Relaxed structures from a DFT study of Sc(Me-amd)3 adsorbed on Al/Sc-terminated Al3Sc(111)

They can include metastable forms and reference structures, such as a clean host or a free molecule. Learned potentials proposed many of the starting structures, and made any amorphous part.

A slab (Al84C12H27N6Sc29), relaxed in rev-vdW-DF2 with the first 56 atoms held:
158
Lattice="15.3199 0 0 -7.66 13.2674 0 0 0 27.5" pbc="T T F"
Sc 0 0 6
Al 7.66 0 6
Al 2.736 0.948 6
Al 10.396 0.948 6
Sc 5.471 1.895 6
Al 13.131 1.895 6
Al 0.547 2.843 6
Al 8.207 2.843 6
Al 3.283 3.791 6
Sc 10.943 3.791 6
Al -1.641 4.738 6
Al 6.019 4.738 6
Sc 1.094 5.686 6
Al 8.754 5.686 6
Al -3.83 6.634 6
Al 3.83 6.634 6
Al -1.094 7.581 6
Sc 6.566 7.581 6
Al 1.641 8.529 6
Al 9.301 8.529 6
Sc -3.283 9.477 6
Al 4.377 9.477 6
Al -0.547 10.424 6
Al 7.113 10.424 6
Al -5.471 11.372 6
Sc 2.189 11.372 6
Al -2.736 12.32 6
Al 4.924 12.32 6
Al 6.019 0.316 8.364
Al 13.678 0.316 8.364
Al 1.094 1.264 8.364
Sc 8.754 1.264 8.364
Al 3.83 2.211 8.364
Al 11.49 2.211 8.364
Sc -1.094 3.159 8.364
Al 6.566 3.159 8.364
Al 1.641 4.107 8.364
Al 9.301 4.107 8.364
Sc 4.377 5.054 8.364
Al 12.037 5.054 8.364
Al -0.547 6.002 8.364
Al 7.113 6.002 8.364
Al 2.189 6.95 8.364
Sc 9.848 6.95 8.364
Al -2.736 7.897 8.364
Al 4.924 7.897 8.364
Sc 0 8.845 8.364
Al 7.66 8.845 8.364
Al -4.924 9.793 8.364
Al 2.736 9.793 8.364
Al -2.189 10.74 8.364
Sc 5.471 10.74 8.364
Al 0.547 11.688 8.364
Al 8.207 11.688 8.364
Sc -4.377 12.636 8.364
Al 3.283 12.636 8.364
Sc 2.198 2.528 10.679
Al 9.815 2.497 10.733
Al 12.612 3.472 10.736
Sc 7.661 4.424 10.723
Al 10.376 5.411 10.729
Sc 3.291 8.229 10.716
Sc 8.758 10.102 10.719
Sc -1.091 12.001 10.723
Al 4.365 0.603 10.762
Sc 12.057 0.655 10.795
Al -0.544 1.578 10.766
Al 7.146 1.573 10.777
Al 4.922 3.512 10.762
Al 0.005 4.43 10.766
Al 2.758 5.38 10.797
Sc -2.178 6.294 10.799
Al 5.447 6.297 10.781
Al 0.557 7.27 10.816
Al 8.236 7.262 10.783
Al -4.391 8.192 10.768
Al -1.601 9.148 10.783
Al 6.015 9.205 10.78
Al 1.072 10.079 10.787
Al -3.84 11.086 10.776
Al 3.876 11.064 10.784
Al 6.574 12.003 10.818
Al -6 12.941 10.796
Al 1.635 12.973 10.767
Sc 5.47 1.898 13.047
Al 0.531 2.853 12.963
Sc 10.878 3.807 12.955
Sc 6.553 7.59 13.067
Sc -3.292 9.485 13.066
Sc 2.182 11.374 13.068
Al 2.78 0.939 13.155
Al 10.299 0.976 13.189
Al 3.325 3.79 13.164
Al 3.84 6.619 13.209
Al 11.392 6.654 13.19
Al -1.07 7.662 13.207
Al -5.45 11.392 13.22
Al 4.922 12.25 13.207
Al 7.655 0.016 13.274
Sc 0.004 0.065 13.269
Al 8.183 2.84 13.261
Al 5.995 4.749 13.271
Sc 1.073 5.637 13.269
Al 8.731 5.71 13.267
Al 1.635 8.537 13.264
Al 9.286 8.522 13.273
Al 4.378 9.489 13.27
Al -0.544 10.424 13.272
Al 7.108 10.432 13.265
Al -2.754 12.325 13.265
Al 13.033 1.97 13.443
Al -1.757 4.711 13.435
N -0.18 0.604 15.612
N 13.106 1.637 15.575
N -1.587 4.982 15.567
N 0.679 5.232 15.612
Sc -0.203 2.998 15.689
H 3.355 2.34 15.818
H 11.308 2.694 15.774
H 11.68 4.615 15.751
H 2.744 5.155 15.938
H -5.879 13.223 15.94
C 13.885 0.648 16.076
H 11.14 0.975 16.095
C -0.511 5.628 16.078
H -3.202 6.282 16.094
C 11.813 1.838 16.236
C -2.871 5.237 16.225
H 2.052 6.77 16.188
H 8.231 11.948 16.178
C 1.872 5.691 16.336
C -6.883 13.022 16.334
C 3.034 2.407 16.869
N 1.611 2.667 16.908
H -1.6 7.173 17.116
H 0.168 7.394 17.089
H 6.258 12.025 17.092
H 4.664 12.82 17.082
C -0.638 6.653 17.167
C 5.743 12.991 17.156
H 11.93 2.031 17.317
H 3.629 3.212 17.34
H -2.835 5.002 17.302
H 3.307 1.452 17.354
H 1.796 5.482 17.418
H -6.885 13.237 17.417
N -0.37 3.029 17.892
C 0.947 2.789 18.048
H 13.614 0.159 18.148
H -0.561 6.168 18.154
H 13.067 3.365 18.726
C -1.22 3.182 19.05
H 2.651 2.48 19.355
C 1.576 2.675 19.413
H -1.238 2.283 19.698
H -0.926 4.035 19.694
H 1.101 1.864 19.987
H 1.418 3.603 19.985

A slab (Al84C12H27N6Sc29), relaxed in rev-vdW-DF2 with the first 56 atoms held:
158
Lattice="15.3199 0 0 -7.66 13.2674 0 0 0 27.5" pbc="T T F"
Sc 0 0 6
Al 7.66 0 6
Al 2.736 0.948 6
Al 10.396 0.948 6
Sc 5.471 1.895 6
Al 13.131 1.895 6
Al 0.547 2.843 6
Al 8.207 2.843 6
Al 3.283 3.791 6
Sc 10.943 3.791 6
Al -1.641 4.738 6
Al 6.019 4.738 6
Sc 1.094 5.686 6
Al 8.754 5.686 6
Al -3.83 6.634 6
Al 3.83 6.634 6
Al -1.094 7.581 6
Sc 6.566 7.581 6
Al 1.641 8.529 6
Al 9.301 8.529 6
Sc -3.283 9.477 6
Al 4.377 9.477 6
Al -0.547 10.424 6
Al 7.113 10.424 6
Al -5.471 11.372 6
Sc 2.189 11.372 6
Al -2.736 12.32 6
Al 4.924 12.32 6
Al 6.019 0.316 8.364
Al 13.678 0.316 8.364
Al 1.094 1.264 8.364
Sc 8.754 1.264 8.364
Al 3.83 2.211 8.364
Al 11.49 2.211 8.364
Sc -1.094 3.159 8.364
Al 6.566 3.159 8.364
Al 1.641 4.107 8.364
Al 9.301 4.107 8.364
Sc 4.377 5.054 8.364
Al 12.037 5.054 8.364
Al -0.547 6.002 8.364
Al 7.113 6.002 8.364
Al 2.189 6.95 8.364
Sc 9.848 6.95 8.364
Al -2.736 7.897 8.364
Al 4.924 7.897 8.364
Sc 0 8.845 8.364
Al 7.66 8.845 8.364
Al -4.924 9.793 8.364
Al 2.736 9.793 8.364
Al -2.189 10.74 8.364
Sc 5.471 10.74 8.364
Al 0.547 11.688 8.364
Al 8.207 11.688 8.364
Sc -4.377 12.636 8.364
Al 3.283 12.636 8.364
Sc 12.045 0.63 10.726
Sc 2.188 2.532 10.723
Al 9.831 2.483 10.74
Sc 7.662 4.422 10.726
Al 10.377 5.389 10.736
Sc 3.271 8.213 10.711
Sc 8.755 10.12 10.698
Sc -1.083 12.011 10.708
Al 4.356 0.612 10.767
Al -0.554 1.609 10.774
Al 7.151 1.571 10.763
Al 4.911 3.504 10.765
Al 12.621 3.47 10.752
Al -0.025 4.405 10.78
Al 2.778 5.366 10.786
Sc -2.224 6.329 10.814
Al 5.466 6.327 10.813
Al 0.527 7.291 10.768
Al 8.22 7.272 10.809
Al -4.4 8.216 10.813
Al -1.635 9.168 10.805
Al 6.015 9.161 10.815
Al 1.069 10.082 10.778
Al 3.873 11.043 10.78
Al -3.823 11.069 10.782
Al 6.541 11.975 10.775
Al -5.978 12.956 10.767
Al 1.643 12.976 10.774
Sc 5.476 1.888 13.048
Sc 10.956 3.75 12.993
Sc 0.006 0.002 13.054
Al 5.956 4.693 13.146
Al 8.811 5.626 13.13
Sc 1.102 5.68 13.07
Al 9.295 8.586 13.125
Sc 2.208 11.372 13.063
Al 8.234 2.782 13.183
Al -1.624 4.668 13.234
Al 3.82 6.61 13.234
Al -0.991 7.621 13.181
Al 4.383 9.497 13.211
Al -0.489 10.426 13.194
Al 7.099 10.448 13.2
Al -5.453 11.432 13.155
Al -2.748 12.367 13.154
Al 7.685 0.004 13.267
Al 2.742 0.941 13.263
Al 10.392 0.941 13.27
Al 13.149 1.891 13.263
Al 0.537 2.841 13.273
Al 3.287 3.796 13.277
Sc 6.601 7.552 13.338
Al 1.652 8.533 13.274
Sc -3.269 9.477 13.292
Al 4.941 12.297 13.268
Al 11.419 6.594 13.475
N -3.848 6.721 15.506
N -3.122 8.924 15.47
H 10.935 4.699 15.637
H -2.873 11.004 15.588
N 6.834 7.284 15.665
Sc 9.106 7.253 15.774
H -5.906 10.913 15.813
H 6.182 9.261 15.949
H 7.387 3.298 16.002
N 7.935 5.35 16.055
C -3.244 7.795 16.13
H -2.723 5.017 16.183
C 11.568 5.417 16.188
C 6.8 6.003 16.176
H 4.894 8.064 16.181
C -2.717 10.116 16.222
H 9.089 3.63 16.346
C 5.968 8.26 16.348
H 4.669 5.8 16.355
C 8.068 3.986 16.536
H -1.648 10.1 16.492
C 9.004 10.564 16.772
H 7.931 10.841 16.78
H 5.588 4.384 16.929
C 5.581 5.478 16.878
N 9.221 9.139 16.887
H -3.331 10.249 17.129
H 11.197 5.458 17.225
H 6.155 8.276 17.439
C -2.74 7.615 17.537
H 7.865 3.904 17.618
H -2.053 6.756 17.578
H -5.816 11.134 17.577
H 5.537 5.872 17.908
H -2.203 8.497 17.896
N 9.241 7.194 17.985
C 9.003 8.51 18.045
H -3.579 7.405 18.219
H 9.305 5.305 18.859
H 7.63 9.848 19.017
C 8.953 6.318 19.1
H 7.872 6.239 19.332
C 8.505 9.231 19.271
H 9.279 9.919 19.645
H 9.468 6.627 20.027
H 8.233 8.543 20.078

A slab (Al84C12H27N6Sc29), relaxed in rev-vdW-DF2 with the first 56 atoms held:
158
Lattice="15.3199 0 0 -7.66 13.2674 0 0 0 27.5" pbc="T T F"
Sc 0 0 6
Al 7.66 0 6
Al 2.736 0.948 6
Al 10.396 0.948 6
Sc 5.471 1.895 6
Al 13.131 1.895 6
Al 0.547 2.843 6
Al 8.207 2.843 6
Al 3.283 3.791 6
Sc 10.943 3.791 6
Al -1.641 4.738 6
Al 6.019 4.738 6
Sc 1.094 5.686 6
Al 8.754 5.686 6
Al -3.83 6.634 6
Al 3.83 6.634 6
Al -1.094 7.581 6
Sc 6.566 7.581 6
Al 1.641 8.529 6
Al 9.301 8.529 6
Sc -3.283 9.477 6
Al 4.377 9.477 6
Al -0.547 10.424 6
Al 7.113 10.424 6
Al -5.471 11.372 6
Sc 2.189 11.372 6
Al -2.736 12.32 6
Al 4.924 12.32 6
Al 6.019 0.316 8.364
Al 13.678 0.316 8.364
Al 1.094 1.264 8.364
Sc 8.754 1.264 8.364
Al 3.83 2.211 8.364
Al 11.49 2.211 8.364
Sc -1.094 3.159 8.364
Al 6.566 3.159 8.364
Al 1.641 4.107 8.364
Al 9.301 4.107 8.364
Sc 4.377 5.054 8.364
Al 12.037 5.054 8.364
Al -0.547 6.002 8.364
Al 7.113 6.002 8.364
Al 2.189 6.95 8.364
Sc 9.848 6.95 8.364
Al -2.736 7.897 8.364
Al 4.924 7.897 8.364
Sc 0 8.845 8.364
Al 7.66 8.845 8.364
Al -4.924 9.793 8.364
Al 2.736 9.793 8.364
Al -2.189 10.74 8.364
Sc 5.471 10.74 8.364
Al 0.547 11.688 8.364
Al 8.207 11.688 8.364
Sc -4.377 12.636 8.364
Al 3.283 12.636 8.364
Sc 12.046 0.649 10.711
Sc 2.19 2.526 10.723
Al -0.012 4.402 10.749
Sc 7.668 4.426 10.723
Al 2.783 5.35 10.747
Al 0.557 7.3 10.75
Sc 3.285 8.202 10.71
Sc 8.738 10.111 10.713
Sc -1.091 12.017 10.707
Al 4.345 0.608 10.77
Al -0.552 1.613 10.776
Al 7.151 1.589 10.762
Al 9.828 2.502 10.783
Al 4.92 3.501 10.768
Al 12.623 3.483 10.774
Al 10.394 5.406 10.772
Sc -2.165 6.348 10.805
Al 5.465 6.293 10.768
Al 8.249 7.261 10.782
Al -4.382 8.221 10.808
Al -1.632 9.176 10.789
Al 5.997 9.195 10.775
Al 1.098 10.1 10.807
Al -3.846 11.068 10.79
Al 3.831 11.061 10.822
Al 6.528 11.982 10.78
Al -5.984 12.945 10.777
Al 1.659 12.96 10.807
Sc 5.467 1.908 13.047
Sc 1.115 5.654 13.005
Sc 15.315 -0.001 13.063
Al 7.655 0.089 13.132
Sc 10.943 3.786 13.067
Sc 6.559 7.578 13.058
Al -0.584 10.435 13.051
Al 10.386 0.97 13.235
Al -1.615 4.664 13.199
Al 3.845 6.577 13.194
Al 11.397 6.606 13.177
Al 1.674 8.476 13.177
Al 9.267 8.506 13.208
Al 4.402 9.479 13.197
Al -5.484 11.416 13.188
Al 4.935 12.315 13.214
Al -2.779 12.36 13.168
Al 2.735 0.936 13.265
Al 13.143 1.904 13.269
Al 0.544 2.832 13.26
Al 8.212 2.841 13.275
Al 3.295 3.799 13.269
Al 6.005 4.741 13.268
Al 8.749 5.697 13.278
Sc -3.272 9.473 13.297
Al 7.084 10.427 13.266
Al -1.005 7.598 13.431
Sc 2.146 11.357 13.353
N -1.133 7.576 15.47
N -2.986 8.973 15.516
H 0.514 6.278 15.581
H -4.457 10.453 15.735
N 1.774 11.305 15.652
H 3.439 7.761 15.784
Sc 0.28 9.546 15.753
H 3.723 10.569 15.93
H -1.044 5.491 15.977
H 5.987 0.079 16.089
C -0.456 6.42 16.086
C -2.276 8.024 16.095
N -0.421 11.63 16.072
C 0.795 12.113 16.189
H 3.594 12.315 16.21
C -4.098 9.562 16.274
C 3.073 11.351 16.346
H -2.482 11.793 16.335
H -4.955 8.871 16.359
H 9.689 0.584 16.49
C -1.572 12.357 16.572
H 7.959 0.835 16.841
C 3.099 7.803 16.829
C 8.788 0.119 16.911
N 1.794 8.422 16.88
H -0.23 6.59 17.149
H -2.853 6.294 17.194
H 3.084 6.762 17.206
H -3.789 9.884 17.283
C -2.689 7.367 17.385
H 3.866 8.357 17.404
H 2.96 11.16 17.43
H -1.523 12.509 17.665
H -3.615 7.784 17.789
N 0.025 9.306 17.929
C 1.241 8.753 18.047
H 1.311 13.183 17.981
H -1.898 7.452 18.142
H -1.65 10.246 18.729
C -0.661 9.896 19.056
H 2.286 7.486 19.433
C 1.945 8.529 19.36
H 2.847 9.16 19.417
H -0.13 10.772 19.481
H -0.829 9.181 19.883
H 1.308 8.757 20.221

A slab (Al84C12H27N6Sc29), relaxed in rev-vdW-DF2 with the first 56 atoms held:
158
Lattice="15.3199 0 0 -7.66 13.2674 0 0 0 27.5" pbc="T T F"
Sc 0 0 6
Al 7.66 0 6
Al 2.736 0.948 6
Al 10.396 0.948 6
Sc 5.471 1.895 6
Al 13.131 1.895 6
Al 0.547 2.843 6
Al 8.207 2.843 6
Al 3.283 3.791 6
Sc 10.943 3.791 6
Al -1.641 4.738 6
Al 6.019 4.738 6
Sc 1.094 5.686 6
Al 8.754 5.686 6
Al -3.83 6.634 6
Al 3.83 6.634 6
Al -1.094 7.581 6
Sc 6.566 7.581 6
Al 1.641 8.529 6
Al 9.301 8.529 6
Sc -3.283 9.477 6
Al 4.377 9.477 6
Al -0.547 10.424 6
Al 7.113 10.424 6
Al -5.471 11.372 6
Sc 2.189 11.372 6
Al -2.736 12.32 6
Al 4.924 12.32 6
Al 6.019 0.316 8.364
Al 13.678 0.316 8.364
Al 1.094 1.264 8.364
Sc 8.754 1.264 8.364
Al 3.83 2.211 8.364
Al 11.49 2.211 8.364
Sc -1.094 3.159 8.364
Al 6.566 3.159 8.364
Al 1.641 4.107 8.364
Al 9.301 4.107 8.364
Sc 4.377 5.054 8.364
Al 12.037 5.054 8.364
Al -0.547 6.002 8.364
Al 7.113 6.002 8.364
Al 2.189 6.95 8.364
Sc 9.848 6.95 8.364
Al -2.736 7.897 8.364
Al 4.924 7.897 8.364
Sc 0 8.845 8.364
Al 7.66 8.845 8.364
Al -4.924 9.793 8.364
Al 2.736 9.793 8.364
Al -2.189 10.74 8.364
Sc 5.471 10.74 8.364
Al 0.547 11.688 8.364
Al 8.207 11.688 8.364
Sc -4.377 12.636 8.364
Al 3.283 12.636 8.364
Sc 12.041 0.648 10.724
Sc 2.2 2.51 10.715
Al 2.716 5.345 10.745
Sc -2.197 6.327 10.722
Al 5.476 6.334 10.724
Sc 3.257 8.235 10.747
Sc 8.763 10.114 10.718
Al 3.86 11.077 10.737
Sc -1.083 11.999 10.734
Al 4.364 0.587 10.753
Al -0.55 1.611 10.775
Al 7.147 1.578 10.761
Al 9.829 2.519 10.777
Al 4.902 3.507 10.763
Al 12.623 3.477 10.785
Al -0.007 4.415 10.808
Sc 7.633 4.436 10.795
Al 10.372 5.407 10.782
Al 0.533 7.265 10.814
Al 8.215 7.276 10.821
Al -4.404 8.191 10.79
Al -1.595 9.151 10.793
Al 6.023 9.188 10.769
Al 1.066 10.102 10.758
Al -3.827 11.071 10.782
Al 6.546 11.983 10.781
Al -5.979 12.938 10.773
Al 1.635 13 10.762
Al 3.853 6.524 12.877
Sc 5.481 1.853 13.013
Sc 2.212 11.397 13.017
Sc 10.945 3.796 13.073
Sc -3.266 9.468 13.076
Al 4.423 9.621 13.068
Sc -7.645 13.266 13.061
Al 2.767 0.888 13.226
Al 0.539 2.81 13.179
Al 8.22 2.783 13.232
Al 3.314 3.725 13.221
Al -1.641 4.718 13.22
Al 8.803 5.74 13.234
Al -1.051 7.594 13.238
Sc 6.495 7.569 13.239
Al 7.111 10.451 13.217
Al 7.688 0.003 13.262
Al 10.393 0.959 13.281
Al 13.154 1.925 13.275
Sc 1.162 5.662 13.28
Al -3.831 6.645 13.266
Al 9.3 8.53 13.275
Al -0.483 10.383 13.267
Al -5.444 11.373 13.269
Al -2.727 12.299 13.27
Al 4.945 12.345 13.264
Al 5.953 4.662 13.461
Al 1.774 8.544 13.49
N 2.167 8.252 15.493
N 6.032 4.973 15.573
Sc 3.862 5.93 15.608
N 1.412 6.075 15.568
N 5.888 7.25 15.569
H 3.176 10.08 15.625
H 0.685 4.114 15.727
H 3.039 2.424 15.893
H 5.838 2.92 15.901
H 5.425 9.261 15.917
C 6.51 6.155 16.038
H 7.498 3.511 16.124
C 1.491 7.287 16.15
H 7.149 8.911 16.078
C 2.445 9.503 16.214
C 6.435 3.757 16.289
C 0.596 5.069 16.264
H -0.471 5.352 16.272
C 6.139 8.51 16.279
H 1.543 10.129 16.329
C 3.119 2.791 16.927
N 3.448 4.2 16.9
H 8.169 7.133 16.982
H 8.229 5.352 17.06
C 7.567 6.223 17.1
H -0.314 7.5 17.237
H 2.885 9.319 17.207
H 0.931 4.899 17.301
H 3.89 2.178 17.431
H 2.15 2.59 17.422
H 6.243 3.845 17.373
C 0.77 7.554 17.442
H 6.018 8.395 17.369
N 3.866 6.214 17.799
H 0.988 8.541 17.855
C 3.594 4.911 18.011
H 7.097 6.255 18.099
H 0.997 6.791 18.197
H 4.171 8.131 18.565
C 4.035 7.103 18.926
H 3.347 3.255 19.39
C 3.467 4.342 19.401
H 4.923 6.857 19.543
H 3.163 7.11 19.608
H 2.597 4.782 19.917
H 4.352 4.596 20.004
